Relaxed structures: R-3m Cs2O(10-14) on Fm-3m LiH(100)

1 cell of Cs2O(10-14) on 4 of LiH(100), with [1-210] along [001]; the film is strained by −0.4% and −3.9% in the plane and +2.5% along its normal. The learned potential PET-MAD placed the film on the substrate, for up to three pairs of terminations. DFT then relaxed up to 6 Å on each side of the interface, with the rest of the substrate held and the rest of the film rigid, and the same atoms of each slab alone.

The interface (14 Cs, 36 H, 36 Li and 7 O atoms), relaxed in r2SCAN+rVV10:
93
Lattice="2.822 2.822 0 -5.6441 5.6441 0 0 0 50.4" pbc="T T F"
H -1.411 1.412 6.869
H 1.411 1.412 6.869
Li -0.001 2.821 6.932
Li 2.821 2.821 6.932
H -4.233 4.234 6.869
H -1.411 4.234 6.869
Li -2.823 5.643 6.932
Li -0.001 5.643 6.932
H 0.001 0.001 8.856
Li 1.409 1.412 8.852
H -2.821 2.823 8.856
H 0.001 2.823 8.856
Li -1.413 4.234 8.852
Li 1.409 4.234 8.852
H -2.821 5.645 8.856
Li -1.413 7.056 8.852
Li 0 0 10.834
H -1.411 1.411 10.834
H 1.411 1.411 10.834
Li -2.822 2.822 10.834
Li 0 2.822 10.834
H -4.233 4.233 10.834
H -1.411 4.233 10.834
Li -2.822 5.644 10.834
H 0 0 12.83
Li -1.411 1.411 12.83
Li 1.411 1.411 12.83
H -2.822 2.822 12.83
H 0 2.822 12.83
Li -4.233 4.233 12.83
Li -1.411 4.233 12.83
H -2.822 5.644 12.83
Li 0 0 14.825
H -1.411 1.411 14.825
H 1.411 1.411 14.825
Li -2.822 2.822 14.825
Li 0 2.822 14.825
H -4.233 4.233 14.825
H -1.411 4.233 14.825
Li -2.822 5.644 14.825
H 0 0 16.821
Li -1.411 1.411 16.821
Li 1.411 1.411 16.821
H -2.822 2.822 16.821
H 0 2.822 16.821
Li -4.233 4.233 16.821
Li -1.411 4.233 16.821
H -2.822 5.644 16.821
Li -0.01 0.012 18.789
H -1.411 1.413 18.785
Li -2.811 2.813 18.792
Li -0.001 2.825 18.803
H -4.232 4.234 18.812
H -1.419 4.243 18.804
Li -2.821 5.645 18.799
H -4.224 7.048 18.802
H 0.001 2.824 20.698
Li -4.231 4.233 20.75
H -0.005 0.008 20.778
Li -1.412 1.415 20.823
Li 1.36 1.465 20.782
H -2.816 2.818 20.787
Li -1.359 4.184 20.793
H -2.824 5.649 20.795
Li -0.023 0.026 22.605
Li -2.798 2.8 22.631
Li -2.825 5.65 22.68
H -4.238 4.241 22.84
H -1.406 1.408 22.917
H -1.462 4.287 22.894
H -4.183 7.008 22.915
Li -0.03 2.856 23.664
Cs -0.111 0.116 25.626
O -0.006 2.833 25.556
Cs -2.859 2.865 25.657
Cs -0.263 3.114 28.477
O -3.027 3.064 28.634
Cs -2.977 5.84 28.655
Cs -3.21 3.269 31.48
O -3.176 6.019 31.542
Cs 2.508 3.115 31.592
Cs -3.314 6.195 34.434
O -0.458 0.479 34.496
Cs -0.419 3.22 34.545
Cs -0.597 0.655 37.388
O -0.563 3.406 37.449
Cs -0.523 6.146 37.499
Cs -3.505 6.337 40.213
Cs -0.738 3.562 40.377
O -3.522 3.529 40.472
O -4.123 6.929 42.826
Cs -1.274 6.916 43.208
Cs 1.785 3.846 43.544

The strained slab of R-3m Cs2O(10-14) alone (14 Cs and 7 O atoms), relaxed in r2SCAN+rVV10:
21
Lattice="2.822 2.822 0 -5.6441 5.6441 0 0 0 32" pbc="T T F"
Cs -5.604 5.628 6.973
Cs -2.564 2.586 7.297
O 0.287 2.558 7.604
O -3.095 3.125 10.016
Cs -3.058 5.913 10.132
Cs -0.298 3.145 10.285
Cs -3.252 3.318 12.994
Cs 2.465 3.164 13.106
O -3.219 6.068 13.056
Cs -3.357 6.244 15.948
O -0.501 0.528 16.01
Cs -0.462 3.269 16.06
Cs -0.639 0.705 18.902
O -0.606 3.455 18.964
Cs -0.566 6.195 19.013
Cs -3.548 6.386 21.727
Cs -0.781 3.611 21.891
O -3.564 3.578 21.986
O -4.166 6.978 24.34
Cs -4.139 4.143 24.723
Cs 1.742 3.896 25.058
